Relaxed structures: amorphous Fe55Co23Ga11Hf11

A learned potential made each cell by melting and quenching, and DFT then relaxed it at 0 K.

A cell of the glass, with its volume free (23 Co, 55 Fe, 11 Ga and 11 Hf atoms), relaxed in r2SCAN:
100
Lattice="10.9143 0 0 0 10.9143 0 0 0 10.9143" pbc="T T T"
Fe 10.276 0.722 0.337
Hf 0.464 3.435 0.387
Fe 5.486 9.823 0.429
Fe 4.396 1.031 0.685
Fe 1.777 1.297 0.796
Co 8.85 2.619 0.837
Hf 3.687 3.534 0.767
Fe 10.837 6.16 0.942
Ga 6.422 2.614 1.103
Ga 2.348 5.851 1.282
Hf 10.383 9.052 1.489
Co 8.673 6.972 1.697
Co 1.782 8.181 1.703
Fe 7.123 4.934 1.761
Hf 4.295 8.059 1.94
Co 4.921 5.545 1.952
Fe 8.429 0.546 2.087
Fe 7.264 9.203 2.14
Fe 9.56 4.524 2.221
Fe 6.116 0.504 2.489
Co 1.095 10.789 2.451
Fe 2.288 2.416 2.817
Co 0.993 4.492 2.931
Hf 3.57 0.081 3.002
Hf 10.561 1.955 3.019
Co 4.921 2.614 3.021
Co 6.51 7.104 2.991
Fe 7.789 3.069 3.236
Co 10.596 6.53 3.344
Ga 2.219 6.71 3.638
Fe 3.367 4.503 3.659
Fe 1.002 8.917 3.834
Fe 8.183 5.76 3.91
Ga 9.071 8.279 3.865
Ga 5.855 4.563 4.182
Ga 5.607 9.569 4.246
Co 7.873 10.415 4.326
Co 4.687 6.738 4.477
Fe 3.341 8.75 4.471
Fe 9.938 4.133 4.599
Fe 1.513 0.726 4.728
Fe 10.257 10.5 4.722
Co 8.77 1.713 4.823
Fe 3.584 2.185 4.948
Hf 6.205 1.609 5.193
Ga 1.348 3.284 5.185
Fe 7.019 7.817 5.226
Co 0.805 5.606 5.273
Fe 7.871 4.002 5.7
Fe 0.133 7.941 5.847
Co 9.132 6.338 6.033
Fe 2.491 7.143 6.034
Fe 1.949 9.702 6.028
Fe 4.111 0.039 6.117
Co 8.944 8.921 6.196
Fe 6.406 5.821 6.314
Hf 3.715 4.68 6.378
Fe 10.53 1.858 6.468
Fe 6.65 9.9 6.546
Fe 8.576 0.294 6.666
Fe 2.02 1.615 6.942
Hf 4.647 8.318 6.946
Fe 10.139 4.387 7.035
Fe 10.875 10.283 7.29
Co 8.369 2.58 7.352
Co 4.221 2.122 7.474
Fe 1.021 5.94 7.595
Fe 6.132 3.689 7.696
Fe 7.482 7.499 7.656
Ga 6.499 1.046 7.962
Fe 10.161 7.514 8.039
Fe 1.606 8.476 8.05
Co 1.214 3.444 8.232
Fe 2.632 10.645 8.208
Fe 8.093 5.197 8.413
Fe 5.54 6.099 8.527
Ga 3.146 6.611 8.496
Fe 8.72 9.382 8.493
Fe 4.01 4.187 8.949
Ga 6.4 9.324 9.047
Ga 9.145 0.783 9.064
Co 9.892 3.124 9.145
Co 4.655 0.003 9.198
Fe 0.696 1.17 9.152
Co 10.574 5.379 9.418
Fe 2.885 1.913 9.574
Co 7.613 2.839 9.628
Fe 10.85 9.605 9.639
Fe 5.298 2.271 9.743
Co 4.23 8.37 9.788
Fe 1.971 4.991 9.877
Fe 1.155 7.444 10.189
Fe 6.166 4.552 10.321
Fe 9.359 7.414 10.257
Fe 6.983 0.614 10.642
Fe 4.224 6.128 10.648
Fe 8.761 4.953 10.845
Hf 2.472 9.954 10.824
Hf 6.705 7.179 10.907
Fe 8.367 9.641 10.893

A cell of the glass, with its volume free (23 Co, 55 Fe, 11 Ga and 11 Hf atoms), relaxed in r2SCAN:
100
Lattice="10.9031 0 0 0 10.9031 0 0 0 10.9031" pbc="T T T"
Hf 5.829 2.747 0.232
Co 7.626 4.75 0.173
Fe 3.363 6.961 0.208
Co 3.537 10.045 0.43
Fe 1.741 5.042 0.474
Fe 7.979 0.398 0.758
Co 8.032 8.678 0.887
Co 6.39 6.707 0.991
Fe 10.243 1.664 1.283
Co 3.142 3.221 1.313
Co 9.788 4.126 1.296
Fe 4.651 5.096 1.341
Fe 0.567 7.199 1.35
Fe 8.986 6.604 1.386
Co 6.044 9.737 1.428
Co 1.77 0.98 1.543
Fe 4.312 1.124 1.741
Co 7.926 2.622 1.805
Hf 10.643 9.933 1.904
Co 2.325 8.684 2.12
Ga 4.651 7.897 2.159
Fe 0.983 3.363 2.254
Fe 6.522 0.76 2.657
Hf 2.579 5.845 2.843
Fe 5.173 3.224 2.917
Hf 7.368 4.852 2.883
Fe 10.795 5.571 3.058
Fe 7.208 7.484 3.051
Fe 8.06 9.74 3.07
Fe 3.988 10.193 3.052
Fe 8.978 0.972 3.196
Co 9.575 7.964 3.29
Fe 0.387 1.37 3.597
Fe 2.794 1.815 3.625
Ga 9.652 3.377 3.685
Fe 5.112 6.013 3.73
Fe 0.904 7.983 3.85
Fe 1.804 10.325 3.943
Co 7.283 2.534 4.23
Fe 3.283 8.144 4.369
Ga 5.136 1.296 4.548
Co 9.103 6.108 4.581
Fe 1.003 3.617 4.75
Fe 3.452 3.95 4.65
Hf 5.765 8.954 4.712
Ga 7.576 0.242 5.105
Co 1.685 6.14 5.168
Hf 10.319 10.164 5.177
Fe 5.698 4.106 5.329
Co 6.785 6.448 5.256
Fe 8.28 8.465 5.328
Fe 3.626 10.546 5.613
Fe 9.612 1.795 5.69
Ga 1.558 1.247 5.871
Fe 4.013 6.255 5.921
Fe 10.592 7.661 6.003
Hf 8.224 4.113 6.126
Fe 1.886 9.04 6.196
Fe 3.887 2.116 6.43
Fe 10.729 5.26 6.379
Co 6.573 2.094 6.763
Fe 2.365 4.376 6.757
Co 8.484 6.587 6.977
Co 4.357 8.467 7.006
Co 0.149 3.122 7.184
Fe 1.724 6.851 7.312
Fe 8.311 0.083 7.366
Fe 6.91 8.484 7.351
Ga 6.022 6.173 7.516
Fe 4.637 4.103 7.598
Ga 5.676 10.619 7.642
Fe 9.231 8.903 7.803
Ga 0.007 0.616 7.888
Co 9.013 2.249 8.061
Co 2.318 2.459 8.204
Fe 10.339 6.836 8.331
Fe 0.679 9.066 8.323
Hf 2.881 10.846 8.326
Fe 6.934 3.655 8.643
Fe 9.423 4.516 8.583
Fe 3.572 6.171 8.62
Fe 4.833 1.906 8.68
Fe 1.059 4.849 8.675
Fe 2.966 8.408 8.886
Fe 7.167 1.221 9.199
Hf 7.994 6.888 9.582
Fe 7.64 9.767 9.566
Fe 3.397 3.916 9.806
Ga 1.31 6.939 9.821
Co 9.487 0.447 9.861
Hf 5.354 8.439 9.876
Ga 5.513 5.427 9.954
Hf 0.539 2.818 10.182
Co 0.932 0.302 10.299
Ga 10.011 8.693 10.304
Fe 5.41 0.18 10.436
Fe 8.655 2.726 10.42
Fe 3.163 1.544 10.49
Fe 10.293 5.584 10.518
Fe 1.524 9.094 10.826

A cell of the glass, with its volume free (23 Co, 55 Fe, 11 Ga and 11 Hf atoms), relaxed in r2SCAN:
100
Lattice="10.9392 0 0 0 10.9392 0 0 0 10.9392" pbc="T T T"
Ga 7.328 6.929 0.014
Hf 9.015 4.101 0.089
Fe 1.159 7.294 0.121
Co 10.416 10.93 0.503
Fe 2.297 5.216 0.617
Fe 5.162 2.009 0.681
Fe 6.419 10.848 0.777
Fe 2.977 2.76 0.931
Fe 6.37 4.41 1.008
Fe 0.618 3.497 1.159
Co 3.458 7.352 1.196
Co 10.725 5.754 1.309
Hf 9.983 8.368 1.643
Hf 1.872 9.58 1.59
Fe 1.261 1.193 1.692
Co 9.847 1.928 1.721
Ga 7.414 2.129 1.732
Co 4.198 4.675 1.771
Fe 7.288 8.686 1.964
Ga 4.749 9.259 1.984
Fe 8.455 10.773 2.037
Fe 8.467 6.151 2.106
Ga 5.801 6.639 2.175
Fe 3.655 0.615 2.291
Fe 1.48 7.032 2.502
Fe 9.929 4.074 2.97
Co 1.447 4.704 2.99
Fe 5.3 2.49 3.076
Co 7.606 4.166 3.097
Co 10.535 10.721 3.104
Fe 6.1 0.19 3.207
Fe 2.81 2.672 3.408
Fe 3.659 6.336 3.486
Co 0.435 2.215 3.676
Fe 5.439 4.689 3.776
Fe 10.263 6.352 3.774
Fe 1.715 0.199 3.999
Co 8.95 8.503 4.011
Fe 0.512 8.667 4.047
Ga 6.192 8.843 4.273
Hf 8.865 1.88 4.396
Hf 3.288 8.822 4.488
Hf 7.426 6.385 4.608
Co 7.958 10.484 4.602
Ga 4.088 0.696 4.681
Co 1.435 6.469 4.796
Fe 3.018 4.577 4.947
Fe 0.636 3.92 5.261
Co 4.669 2.957 5.414
Fe 6.926 3.644 5.48
Fe 2.159 2.069 5.721
Ga 9.296 4.559 5.739
Hf 10.39 10.331 5.829
Ga 6.629 1.238 6.046
Co 5.182 5.249 6.043
Fe 9.859 7.136 6.144
Fe 5.484 7.542 6.269
Fe 5.219 10.076 6.34
Co 10.733 1.844 6.446
Fe 3.196 6.486 6.433
Ga 1.266 8.261 6.441
Fe 7.845 8.719 6.357
Fe 2.465 10.608 6.384
Fe 0.878 5.717 6.968
Fe 4.212 1.39 7.078
Fe 7.362 5.437 7.072
Co 8.315 10.857 7.425
Hf 3.101 3.973 7.567
Fe 3.54 8.417 7.667
Fe 5.74 3.35 7.795
Hf 8.458 2.677 7.932
Ga 0.273 3.526 8.018
Fe 9.858 8.659 8.031
Co 1.767 1.418 8.055
Co 5.996 8.929 8.152
Fe 9.528 5.537 8.254
Fe 5.108 6.116 8.287
Co 1.306 9.859 8.272
Fe 7.691 7.335 8.453
Fe 3.682 10.531 8.562
Fe 10.293 0.302 8.713
Fe 0.836 7.381 8.678
Hf 6.186 0.525 8.868
Fe 2.851 6.22 9.344
Fe 3.902 1.929 9.433
Fe 7.029 5.011 9.385
Co 2.013 3.322 9.842
Fe 0.477 5.148 9.838
Fe 2.834 8.731 10.049
Co 6.661 2.812 10.077
Fe 4.493 4.157 10.073
Hf 8.297 9.529 10.148
Fe 1.67 0.358 10.206
Fe 10.837 2.17 10.193
Fe 9.699 6.98 10.151
Co 0.153 9.191 10.182
Fe 5.466 8.723 10.429
Fe 8.508 1.272 10.516
Co 4.939 6.341 10.659
Ga 4.058 10.834 10.912

A cell of the glass, with its volume free (23 Co, 55 Fe, 11 Ga and 11 Hf atoms), relaxed in r2SCAN:
100
Lattice="10.9377 0 0 0 10.9377 0 0 0 10.9377" pbc="T T T"
Fe 0.691 8.614 0
Co 7.377 2.431 0.058
Ga 0.275 0.162 0.388
Co 8.052 0.28 0.606
Fe 10.84 4.476 0.768
Fe 4.316 5.044 0.809
Hf 9.146 8.939 0.803
Fe 8.67 6.246 0.988
Co 5.262 0.876 1.161
Fe 9.718 1.978 1.212
Fe 6.452 7.623 1.234
Co 1.271 2.32 1.369
Fe 2.491 7.869 1.373
Fe 4.502 9.371 1.499
Fe 3.686 2.626 1.69
Co 5.876 3.418 1.699
Fe 8.372 3.843 1.673
Co 0.022 6.728 1.885
Fe 2.4 10.922 2.036
Co 2.075 4.606 2.072
Co 6.647 5.522 2.183
Co 4.42 7.006 2.342
Fe 6.814 10.044 2.344
Fe 7.26 1.64 2.401
Ga 0.601 9.204 2.475
Fe 0.158 0.869 3.045
Fe 10.923 3.55 3.031
Fe 8.147 7.73 2.981
Fe 8.981 10.715 3.009
Fe 9.255 5.414 3.187
Fe 2.096 6.585 3.389
Fe 4.255 0.1 3.471
Fe 2.939 8.913 3.467
Hf 4.234 4.715 3.708
Fe 5.391 8.93 3.83
Fe 9.172 2.116 3.872
Hf 2.378 2.171 3.948
Fe 5.217 2.191 3.862
Fe 6.225 6.751 4.063
Fe 9.918 8.796 4.173
Hf 7.253 3.913 4.293
Ga 10.867 6.589 4.515
Fe 7.218 0.839 4.681
Fe 1.356 4.547 4.726
Fe 1.411 10.544 4.693
Co 4.015 7.18 4.909
Fe 7.66 9.277 4.892
Fe 0.114 2.291 5.349
Fe 9.801 4.312 5.423
Co 3.46 9.472 5.647
Hf 8.276 6.654 5.688
Fe 1.818 7.787 5.717
Ga 5.051 0.316 5.839
Hf 9.646 10.829 5.924
Co 5.572 5.535 6.004
Fe 3.802 2.994 6.119
Co 6.095 2.632 6.245
Fe 5.832 8.312 6.17
Ga 3.022 5.455 6.286
Fe 8.524 2.259 6.385
Fe 10.436 8.199 6.538
Fe 2.632 0.885 6.553
Ga 0.278 5.757 6.998
Fe 1.11 9.923 6.985
Fe 1.551 3.528 7.125
Fe 7.493 4.476 7.099
Fe 7.187 0.312 7.213
Fe 8.135 8.752 7.39
Fe 0.44 1.389 7.507
Co 4.068 7.334 7.463
Fe 9.898 3.53 7.803
Fe 3.498 9.707 7.94
Co 4.93 1.488 8.019
Fe 6.464 6.665 7.987
Hf 4.798 4.376 8.268
Ga 8.913 6 8.455
Ga 5.896 9.247 8.479
Fe 7.099 2.726 8.587
Hf 1.583 7.724 8.553
Co 2.799 2.184 8.663
Co 2.478 5.291 8.675
Ga 10.268 9.313 8.871
Co 1.53 0.001 9.089
Hf 9.28 1.144 9.228
Fe 0.303 4.831 9.333
Co 8.043 9.907 9.396
Co 4.459 0 9.745
Co 6.583 0.717 9.67
Fe 0.566 2.465 9.94
Fe 7.6 7.651 9.901
Co 9.143 3.793 10.125
Hf 4.55 7.3 10.117
Fe 4.981 2.625 10.347
Fe 10.267 6.853 10.284
Hf 6.803 5.055 10.425
Fe 2.541 3.744 10.55
Ga 2.83 9.534 10.561
Fe 2.785 1.163 10.867
Ga 1.768 6.114 10.913
Co 6.279 9.615 10.932
